Relaxed structures: Pnma CaSc2O4(001) on Pa-3 MgSe2(110)

2 cells of CaSc2O4(001) on 1 of MgSe2(110), with [010] along [001]; the film is strained by +2.6% and −3.3% in the plane and +0.2% along its normal. The learned potential PET-MAD placed the film on the substrate, for up to three pairs of terminations. DFT then relaxed up to 6 Å on each side of the interface, with the rest of the substrate held and the rest of the film rigid, and the same atoms of each slab alone.

The interface (16 Ca, 16 Mg, 64 O, 32 Sc and 32 Se atoms), relaxed in r2SCAN+rVV10:
160
Lattice="6.4411 0 0 0 9.1091 0 0 0 53.76" pbc="T T F"
Se 5.458 2.262 6.636
Se 5.722 5.902 7.574
Se 0.795 7.771 7.639
Mg 3.246 2.304 7.98
Mg 3.304 6.923 8.057
Se 0.571 2.331 8.46
Se 3.967 0.098 9.047
Mg 6.397 4.597 9.844
Mg 0.112 9.101 9.89
Se 2.466 5.49 10.013
Se 3.917 3.616 10.087
Se 2.553 9.108 10.986
Se 5.768 6.844 11.251
Se 5.755 1.307 12.244
Mg 3.22 2.277 12.244
Se 0.686 3.248 12.244
Mg 3.22 6.832 12.244
Se 0.686 6.832 13.214
Se 3.907 4.554 13.551
Mg 0 0 14.521
Se 2.534 0.97 14.521
Mg 0 4.554 14.521
Se 3.907 8.139 14.521
Se 2.534 4.554 15.492
Se 5.755 2.277 15.828
Mg 3.22 2.277 16.799
Se 5.755 5.862 16.799
Mg 3.22 6.832 16.799
Se 0.686 7.802 16.799
Se 0.686 2.277 17.769
Se 3.907 0 18.106
Mg 0.004 4.559 19.017
Mg 6.422 0.022 19.115
Se 3.931 3.564 19.097
Se 2.557 5.507 19.096
Se 2.517 0.019 20.025
Se 5.807 6.827 20.354
Se 0.758 3.163 21.167
Mg 3.293 6.887 21.303
Mg 3.285 2.204 21.414
Se 5.793 1.257 21.562
Se 0.739 6.912 22.306
Se 3.908 4.573 22.73
Mg 0.123 4.596 23.119
Se 4.006 8.207 23.415
Se 2.569 0.986 23.602
Mg 0.085 9.071 23.902
Se 2.391 4.696 24.576
O 6.427 8.79 25.853
O 3.188 8.749 26.202
O 4.799 2.388 26.552
O 1.55 2.384 26.686
Ca 3.186 6.654 26.712
Ca 6.405 6.679 26.775
Sc 1.595 0.41 27.036
Sc 4.782 0.419 27.039
Sc 3.183 3.46 27.053
Sc 6.387 3.433 27.206
O 4.834 5.008 27.244
O 1.488 5.011 27.302
O 4.831 7.642 28.155
O 1.539 7.651 28.158
O 6.384 0.922 28.522
O 3.199 0.938 28.572
O 3.184 3.696 29.087
O 6.382 3.655 29.178
Sc 1.568 5.08 29.474
Sc 4.781 5.08 29.47
Sc 3.181 8.229 29.522
Sc 6.399 8.229 29.541
Ca 1.577 2.032 29.946
Ca 4.779 2.032 29.971
O 6.398 6.249 30.22
O 3.177 6.251 30.201
O 4.782 8.741 30.706
O 1.577 8.75 30.699
O 1.567 4.219 31.412
O 4.787 4.219 31.412
O 3.177 1.728 31.875
O 6.398 1.728 31.875
Ca 1.567 6.613 32.107
Ca 4.787 6.613 32.107
Sc 1.567 0.512 32.595
Sc 4.787 0.512 32.595
Sc 3.177 3.677 32.604
Sc 6.398 3.677 32.604
O 3.178 8.23 32.956
O 6.398 8.23 32.956
O 3.177 5.524 33.594
O 6.398 5.524 33.594
O 1.565 3.208 34.039
O 4.786 3.208 34.039
O 1.567 0.503 34.68
O 4.787 0.503 34.68
Sc 1.566 5.056 35.029
Sc 4.787 5.056 35.029
Sc 3.176 8.222 35.04
Sc 6.397 8.222 35.04
Ca 3.176 2.12 35.525
Ca 6.397 2.12 35.525
O 1.566 7.004 35.758
O 4.787 7.004 35.758
O 3.177 4.512 36.219
O 6.397 4.512 36.219
O 3.178 9.067 36.979
O 6.398 9.067 36.979
O 1.567 2.451 37.441
O 4.787 2.451 37.441
Ca 3.177 6.676 37.673
Ca 6.398 6.676 37.673
Sc 1.567 0.502 38.168
Sc 4.788 0.502 38.168
Sc 3.178 3.667 38.158
Sc 6.398 3.667 38.158
O 1.567 5.059 38.518
O 4.788 5.059 38.518
O 1.567 7.764 39.157
O 4.787 7.764 39.157
O 3.179 0.971 39.605
O 6.399 0.971 39.605
O 3.178 3.676 40.241
O 6.399 3.676 40.241
Sc 1.567 5.066 40.602
Sc 4.788 5.066 40.602
Sc 3.178 8.233 40.594
Sc 6.399 8.233 40.594
Ca 1.567 2.059 41.091
Ca 4.788 2.059 41.091
O 3.178 6.283 41.322
O 6.399 6.283 41.322
O 1.568 8.774 41.785
O 4.788 8.774 41.785
O 1.568 4.201 42.492
O 4.788 4.201 42.492
O 3.177 1.688 42.97
O 6.398 1.688 42.97
Ca 1.568 6.555 43.254
Ca 4.789 6.555 43.254
Sc 1.566 0.523 43.718
Sc 4.787 0.523 43.718
Sc 3.177 3.678 43.674
Sc 6.398 3.678 43.674
O 3.177 8.221 44.048
O 6.398 8.221 44.048
O 3.179 5.485 44.672
O 6.4 5.485 44.672
O 1.567 3.025 44.999
O 4.787 3.025 44.999
O 1.567 0.372 45.98
O 4.788 0.372 45.98
Sc 3.177 7.871 46.02
Sc 6.398 7.871 46.02
Sc 1.565 4.878 46.263
Sc 4.786 4.878 46.263
Ca 3.178 2.036 46.366
Ca 6.399 2.036 46.366
O 1.566 6.879 46.647
O 4.787 6.879 46.647
O 3.177 4.082 47.145
O 6.397 4.082 47.145

The strained slab of Pnma CaSc2O4(001) alone (16 Ca, 64 O and 32 Sc atoms), relaxed in r2SCAN+rVV10:
112
Lattice="6.4411 0 0 0 9.1091 0 0 0 34.56" pbc="T T F"
O 3.176 8.647 6.731
O 6.397 8.647 6.731
O 1.566 2.34 7.23
O 4.786 2.34 7.23
Ca 3.176 6.612 7.511
Ca 6.396 6.612 7.511
Sc 1.566 0.335 7.622
Sc 4.787 0.335 7.622
Sc 3.176 3.342 7.85
Sc 6.397 3.34 7.851
O 1.566 4.94 7.916
O 4.786 4.94 7.916
O 1.566 7.601 8.869
O 4.787 7.602 8.869
O 3.176 0.932 9.2
O 6.397 0.933 9.2
O 3.176 3.655 9.831
O 6.397 3.655 9.831
Sc 1.566 5.066 10.164
Sc 4.786 5.066 10.165
Sc 3.176 8.237 10.203
Sc 6.396 8.237 10.202
Ca 1.566 2.002 10.633
Ca 4.786 2.002 10.633
O 3.176 6.242 10.89
O 6.397 6.242 10.89
O 1.566 8.752 11.384
O 4.786 8.751 11.384
O 1.566 4.221 12.094
O 4.786 4.221 12.094
O 3.176 1.73 12.557
O 6.397 1.73 12.557
Ca 1.565 6.614 12.789
Ca 4.786 6.614 12.789
Sc 1.565 0.514 13.278
Sc 4.786 0.514 13.278
Sc 3.176 3.678 13.287
Sc 6.396 3.678 13.287
O 3.176 8.231 13.638
O 6.397 8.231 13.638
O 3.176 5.526 14.277
O 6.396 5.526 14.277
O 1.564 3.209 14.721
O 4.785 3.209 14.721
O 1.565 0.505 15.363
O 4.786 0.505 15.363
Sc 1.565 5.058 15.712
Sc 4.785 5.058 15.712
Sc 3.175 8.223 15.722
Sc 6.396 8.223 15.722
Ca 3.175 2.122 16.207
Ca 6.396 2.122 16.207
O 1.565 7.006 16.44
O 4.785 7.006 16.44
O 3.175 4.514 16.902
O 6.396 4.514 16.902
O 3.177 9.068 17.661
O 6.397 9.068 17.661
O 1.566 2.452 18.123
O 4.786 2.452 18.123
Ca 3.176 6.678 18.355
Ca 6.397 6.678 18.355
Sc 3.176 3.669 18.84
Sc 6.397 3.669 18.84
Sc 1.566 0.504 18.851
Sc 4.787 0.504 18.851
O 1.566 5.061 19.201
O 4.787 5.061 19.201
O 1.565 7.765 19.84
O 4.786 7.765 19.84
O 3.178 0.973 20.287
O 6.398 0.973 20.287
O 3.177 3.677 20.923
O 6.397 3.677 20.923
Sc 1.566 5.068 21.285
Sc 4.787 5.068 21.285
Sc 3.177 8.235 21.276
Sc 6.398 8.235 21.276
Ca 1.566 2.061 21.773
Ca 4.787 2.061 21.773
O 3.177 6.285 22.004
O 6.397 6.285 22.004
O 1.566 8.776 22.468
O 4.787 8.776 22.468
O 1.567 4.202 23.174
O 4.787 4.202 23.174
O 3.176 1.69 23.652
O 6.397 1.69 23.652
Ca 1.567 6.557 23.936
Ca 4.788 6.557 23.936
Sc 1.565 0.525 24.401
Sc 4.786 0.525 24.401
Sc 3.176 3.679 24.357
Sc 6.397 3.679 24.357
O 3.176 8.223 24.73
O 6.397 8.223 24.73
O 3.178 5.487 25.355
O 6.399 5.487 25.355
O 1.565 3.027 25.682
O 4.786 3.027 25.682
O 1.566 0.374 26.662
O 4.787 0.374 26.662
Sc 3.176 7.873 26.703
Sc 6.397 7.873 26.703
Sc 1.564 4.88 26.945
Sc 4.785 4.88 26.945
Ca 3.177 2.037 27.049
Ca 6.398 2.037 27.049
O 1.565 6.881 27.329
O 4.785 6.881 27.329
O 3.175 4.084 27.828
O 6.396 4.084 27.828
